Relaxed surfaces of Sr6CdSnB6O18 (R-3)

Miller indices refer to the conventional cell with roughly a = 12.2 Å, c = 9.2 Å. A slab's termination, or an adsorbate's site, needn't be the most stable one. Unless it was free, the lattice is the bulk crystal's, which may come from another functional.

A (11-20) slab (12 B, 2 Cd, 36 O, 2 Sn and 12 Sr atoms), relaxed in r2SCAN:
64
Lattice="7.7106 0 0 3.6587 8.4407 0 0 0 27.8687" pbc="T T F"
O 10.651 6.898 7.736
Sr 6.545 0.877 8.075
Sr 4.117 4.645 8.605
B 9.961 6.713 8.881
O 0.898 1.147 9.081
O 5.821 2.952 9.193
O 9.557 5.413 9.199
O 3.247 0.564 9.326
B 2.214 1.435 9.306
O 2.572 2.794 9.612
O 9.6 7.739 9.737
O 4.806 6.349 10.204
B 6.679 3.018 10.265
Sr 7.22 6.85 10.407
O 7.448 4.169 10.462
Sn 9.449 4.208 10.814
Cd 3.788 8.434 10.928
O 6.689 2.069 11.26
O 3.78 4.502 11.308
B 4.695 5.575 11.334
Sr 4.235 1.779 11.414
O 1.913 0.763 12.118
O 8.869 5.702 12.135
O 5.488 5.742 12.424
B 9.244 7.026 12.419
O 1.754 3.111 12.548
O 8.237 7.941 12.539
O 10.555 7.307 12.685
B 1.438 1.786 12.897
Sr 7.05 3.863 13.245
O 4.937 2.632 13.815
Sr 3.293 5.006 13.86
Sr 6.05 7.656 14.009
O 0.748 1.589 14.054
Sr 6.345 0.357 14.624
B 4.246 2.435 14.972
O 6.499 5.354 15.183
O 3.93 1.109 15.321
O 8.817 4.72 15.329
B 7.81 5.635 15.45
O 3.855 6.919 15.444
O 8.185 6.96 15.734
O 3.772 3.458 15.75
Sr 1.45 2.442 16.455
B 4.648 7.087 16.535
O 6.706 2.151 16.608
O 5.563 8.159 16.561
Cd 5.556 4.227 16.94
Sn 3.946 0.013 17.054
O 5.947 0.051 17.407
Sr 9.833 5.811 17.461
B 6.716 1.202 17.604
O 4.537 6.312 17.664
O 7.454 4.922 18.132
O 3.113 1.426 18.256
O 2.438 3.657 18.543
B 3.471 2.785 18.562
O 7.574 1.268 18.676
O 7.496 7.248 18.67
O 4.787 3.074 18.787
B 7.093 5.948 18.988
Sr 5.226 8.016 19.263
Sr 6.85 3.343 19.793
O 6.403 5.763 20.133

A (3-2-12) slab (24 B, 4 Cd, 72 O, 4 Sn and 24 Sr atoms), relaxed in r2SCAN:
128
Lattice="9.3629 0 0 -3.3368 14.0879 0 0 0 27.9019" pbc="T T F"
O 7.129 7.718 8.097
O 2.236 2.307 8.157
O -0.137 9.007 8.283
O 5.932 12.89 8.477
O -0.515 3.723 8.672
B -1.117 8.128 8.727
Sr 4.594 2.704 8.759
O 5.051 5.126 8.825
O 2.651 5.15 8.817
B 6.186 11.735 8.909
O 2.488 11.54 9.136
O 4.458 0.231 9.176
O 7.063 2.176 9.262
Sr 3.646 13.781 9.264
B 8.354 2.589 9.351
Sn 1.434 3.587 9.376
B 3.893 5.561 9.358
Cd 0.393 10.704 9.383
Sr 1.766 0.371 9.494
Sr 7.33 5.427 9.479
Sr 1.54 7.367 9.511
O 6.448 10.651 9.485
Sr 5.356 8.292 9.552
O 3.103 9.249 9.654
B 3.075 10.587 9.903
O -0.849 7.491 9.959
O -0.057 1.986 10.154
B 1.02 13.474 10.224
O 3.861 6.487 10.391
O -0.043 12.622 10.429
O 2.566 2.475 10.827
O 0.833 4.895 10.871
O 3.699 10.969 11.119
O 2.001 13.633 11.236
O 4.767 3.28 11.276
O 0.7 9.726 11.482
B 3.661 2.573 11.681
O 4.667 13.42 11.719
B 1.591 5.532 11.871
O 6.903 5.733 11.957
O 5.833 8.752 11.966
Sr 6.262 11.238 12.008
O -2.38 13.799 11.964
O 1.383 6.87 12.098
Cd 4.639 5.324 12.335
Sr -0.9 7.924 12.273
Sr 2.921 8.849 12.411
B 5.727 14.079 12.413
Sr 6.38 1.791 12.452
B 0.37 10.613 12.464
Sn 3.059 12.374 12.457
Sr 0.843 2.707 12.669
O 2.394 4.8 12.707
O 3.645 1.848 12.841
O 7.849 3.689 12.887
B 7.601 5.024 12.891
O -0.888 10.74 12.975
B 5.674 8.094 13.149
O 1.383 11.368 13.082
Sr -0.224 13.467 13.142
O 8.742 0.848 13.417
O 4.571 7.367 13.485
O 4.062 11.105 13.752
O 2.5 13.674 13.931
O -1.155 5.743 13.97
O 6.645 8.312 14.15
O 6.137 12.05 14.417
O 5.302 4.481 14.485
Sr 1.569 5.95 14.76
O -0.038 8.048 14.82
B 5.034 11.322 14.753
O 2.233 8.677 14.927
B 6.443 0.305 15.011
O 6.195 1.64 15.015
O 1.036 3.481 15.061
O 2.287 0.529 15.195
Sr 3.839 2.622 15.233
Sn 7.648 7.043 15.444
B 0.975 8.803 15.438
Sr 7.664 3.539 15.45
B 4.981 5.338 15.489
Sr -1.577 10.567 15.491
Cd 0.043 0.005 15.567
Sr 2.245 11.493 15.629
O -0.038 12.546 15.804
O 3.724 5.618 15.938
Sr 4.446 8.179 15.893
O 4.875 10.665 15.936
O 3.804 13.683 15.945
B -0.246 13.885 16.031
B 1.021 2.756 16.221
O 6.04 5.997 16.183
O 0.645 9.691 16.42
O -0.086 2.049 16.626
O -0.657 5.784 16.666
O 7.009 8.448 16.783
O 3.849 0.434 17.031
O 2.115 2.854 17.075
O 1.388 6.795 17.473
O -2.516 12.93 17.511
O 4.738 3.343 17.748
B 0.325 5.943 17.678
O 2.194 11.925 17.943
B -1.731 8.83 17.999
O -1.758 10.168 18.248
Sr 5.351 11.124 18.35
Sr 2.915 4.958 18.408
O 4.259 8.766 18.417
Sr -0.196 12.05 18.391
Sr 3.377 13.99 18.422
Sn 3.247 1.742 18.526
Cd 0.952 8.713 18.519
B -2.548 13.856 18.544
B 5.69 2.74 18.551
O 6.981 3.153 18.64
Sr 7.061 5.636 18.638
O 0.224 5.098 18.726
O -1.143 7.877 18.766
B 4.521 7.682 18.993
O 2.031 0.179 19.085
O 8.993 0.203 19.077
Sr 0.088 2.625 19.143
O 5.196 1.606 19.23
B 2.462 11.288 19.175
O 4.775 6.527 19.425
O 1.481 10.41 19.619
O 2.446 3.022 19.745
O 3.579 11.699 19.805

A (02-21) slab (18 B, 3 Cd, 54 O, 3 Sn and 18 Sr atoms), relaxed in r2SCAN with the first 37 atoms held:
96
Lattice="9.3629 0 0 -1.3446 9.2659 0 0 0 29.1012" pbc="T T F"
O 0.908 3.408 12.018
O 5.753 1.535 12.123
B -0.364 2.956 12.209
O -0.615 7.1 12.296
O 5.77 8.836 12.312
B 1.633 8.706 12.646
Cd 0 0 12.781
B 6.386 0.56 12.917
O 2.248 0.429 13.25
O 8.633 2.166 13.266
B 8.382 6.31 13.354
O 2.266 7.731 13.44
O 7.111 5.858 13.544
Sr 6.396 3.38 13.897
Sr 4.931 7.085 13.884
O 3.639 2.983 14.092
O 2.644 5.126 14.134
O 0.011 5.814 14.221
O 6.121 0.583 14.254
B 3.7 4.277 14.517
Sr 0.911 3.252 14.806
O 7.916 8.513 14.991
Sn 1.668 6.658 15.079
O 4.784 4.804 15.168
Sr 3.771 0.799 15.353
B -0.363 9.04 15.642
O 7.924 3.469 15.905
O 3.326 7.503 15.938
O 0.693 8.191 16.025
O 1.042 1.068 16.066
Sr 7.648 0.672 16.261
Sr 7.769 6.232 16.274
O 5.589 7.459 16.615
O 1.071 5.586 16.719
B 4.317 7.007 16.805
O 5.411 1.885 16.893
O 2.433 3.622 16.908
O 1.334 5.003 7.81
Cd 3.395 5.351 7.791
O 4.489 3.271 7.993
O 5.454 5.433 8.118
B 5.628 4.106 8.287
O 2.571 1.907 8.725
B 1.186 6.016 8.731
B 3.87 2.251 8.772
O 6.792 3.622 8.821
O 2.147 7.036 8.801
Sr 0.534 3.259 9.368
Sr 0.393 8.696 9.394
O 7.293 0.863 9.632
O 7.263 8.177 9.627
O 4.694 1.617 9.687
O 0.181 5.954 9.661
B 8.471 0.212 9.972
Sr 4.185 8.387 10.164
Sn 6.418 2.471 10.445
O 0.158 0.923 10.544
O 3.158 4.403 10.455
Sr 7.184 5.96 10.552
B 4.295 4.927 10.999
O 8.033 3.426 11.292
O 5.386 4.09 11.297
O 1.921 8.698 11.316
O 4.4 6.247 11.373
Sr 3.16 2.199 11.722
Sr 1.655 5.91 11.727
B 7.689 3.474 17.255
Cd 4.714 4.03 17.385
B 1.71 4.613 17.516
O 6.975 4.5 17.826
O 3.963 6.174 17.837
B 5.042 1.072 17.92
O 3.762 0.639 18.099
O 8.304 2.528 18.101
Sr 1.538 1.797 18.349
Sr 1.725 7.477 18.46
O 6.049 0.526 18.698
O 7.429 9.259 18.778
O 1.44 4.631 18.87
O -0.991 7.086 18.938
B -0.876 8.431 19.223
Sr 5.54 7.429 19.519
O 4.625 3.216 19.609
O 0.234 9.003 19.744
Sn 7.615 1.366 19.807
Sr 8.388 4.822 19.797
B 5.722 3.811 20.185
O 3.161 7.372 20.386
O 6.854 3.081 20.543
O 5.749 5.149 20.487
Sr 3.254 5.059 20.555
O 0.124 2.305 20.722
Sr 4.465 0.429 20.786
O 6.959 0.13 21.142
B 1.258 2.095 21.262
O 2.443 2.113 21.661

A (4-3-11) slab (24 B, 4 Cd, 72 O, 4 Sn and 24 Sr atoms), relaxed in r2SCAN with the first 55 atoms held:
128
Lattice="9.3629 0 0 1.9922 15.1925 0 0 0 26.4349" pbc="T T F"
Sr 6.396 2.884 11.188
O 3.639 2.446 11.254
O 5.77 8.564 11.328
Sr 1.743 11.244 11.513
O 7.111 5.353 11.601
B 8.382 5.841 11.556
B 1.633 8.339 11.606
O 6.662 12.557 11.577
O 4.408 10.494 11.741
B 2.974 14.112 11.76
Sr 5.763 15.177 11.794
O 2.644 4.476 11.942
Cd 8.018 8.832 11.905
O 4.029 13.187 11.868
Sr 0.911 2.487 12.015
B 3.7 3.551 12.05
O 2.266 7.17 12.068
O 9.374 5.106 12.233
B 5.041 9.324 12.203
O 8.926 12.311 12.209
Sr 4.931 6.419 12.297
B 7.654 11.822 12.253
O 10.266 9.099 12.482
O 1.042 0.024 12.556
Sr 9.64 14.78 12.622
O 4.784 3.856 12.83
O 7.288 10.749 13.022
O 7.924 2.361 13.128
Sn 1.668 5.651 13.306
O 4.776 8.942 13.485
O 5.411 0.553 13.591
O 7.916 7.446 13.783
Sr 5.052 11.715 13.991
O 2.433 2.203 14.131
O 2.295 11.278 14.057
Sr 7.769 4.883 14.316
B 7.659 1.978 14.41
O 3.326 6.196 14.38
O 5.766 14.184 14.404
B 7.038 14.673 14.36
O 1.071 4.133 14.545
B 9 7.751 14.563
Sr 2.426 8.816 14.598
Cd 4.681 2.471 14.708
O 10.055 6.826 14.671
O 10.663 13.308 14.745
Sr 8.929 11.318 14.819
O 8.292 0.809 14.872
B 2.355 12.383 14.853
B 1.704 2.963 15.007
O 5.589 5.95 15.012
O 8.03 13.938 15.036
Sr 1.594 0.059 15.1
B 4.317 5.461 15.057
O 6.93 2.738 15.285
Sn 6.517 3.07 7.522
O 9.622 6.956 8.089
O 3.31 4.758 8.293
O 2.992 13.441 8.336
Sr 9.712 9.19 8.501
O 8.961 14.995 8.463
O 7.038 8.809 8.587
O 8.132 3.697 8.656
O 5.66 4.578 8.669
O 10.532 11.873 8.711
Sr 3.079 2.48 8.839
B 4.447 5.286 8.782
B 2.465 12.208 8.798
B 4.086 14.211 8.84
O 1.862 0.348 8.898
Sr 7.411 6.386 8.869
O 5.629 1.761 8.958
Cd 9.004 0.037 9.125
O 6.049 10.87 9.167
B 6.219 0.55 9.337
Sr 4.389 8.862 9.35
B 7.101 9.956 9.296
B 9.035 3.006 9.444
O 3.348 11.36 9.445
O 5.236 13.666 9.353
O 4.491 6.476 9.483
O 0.954 3.409 9.61
Sr 8.382 12.845 9.593
Sr 1.647 5.879 9.697
O 8.204 10.322 10.045
O 8.563 1.924 10.195
O 1.949 8.764 10.331
Sn 5.018 11.982 10.482
O 6.027 0.111 10.632
O 8.75 6.941 10.829
O 1.885 13.819 10.974
O 9.109 8.903 15.297
O 3.438 12.675 15.635
Sr 6.277 8.296 15.691
O 3.971 4.345 15.772
O 6.578 11.4 15.898
Sn 9.674 14.488 16.143
O 1.411 2.525 16.277
O 4.511 1.02 16.532
O 4.118 9.288 16.491
Sr 1.931 5.562 16.93
O 8.211 4.707 17.049
O 2.183 8.053 17.029
Sr 6.274 13.702 17.034
B 3.542 8.148 17.062
O 11.342 15.129 17.148
B 6.519 10.907 17.202
B 5.618 1.368 17.293
Sr 8.35 2.375 17.274
O 9.473 12.817 17.26
O 6.643 0.427 17.434
O 7.385 6.89 17.364
O 4.3 7.087 17.394
O 7.28 9.857 17.534
B 8.357 5.964 17.596
Cd 3.667 11.159 17.553
Sr 5.483 5.029 17.69
Sr 9.377 8.775 17.84
O 1.461 10.941 17.798
B 10.615 12.27 17.801
B 2.867 14.292 17.815
O 4.149 14.682 17.907
O 5.691 2.512 17.999
Sr 3.052 2.172 18.092
O 5.693 11.584 18.088
O 9.449 6.321 18.317
O 2.354 13.061 18.277
O 3.226 4.391 18.568
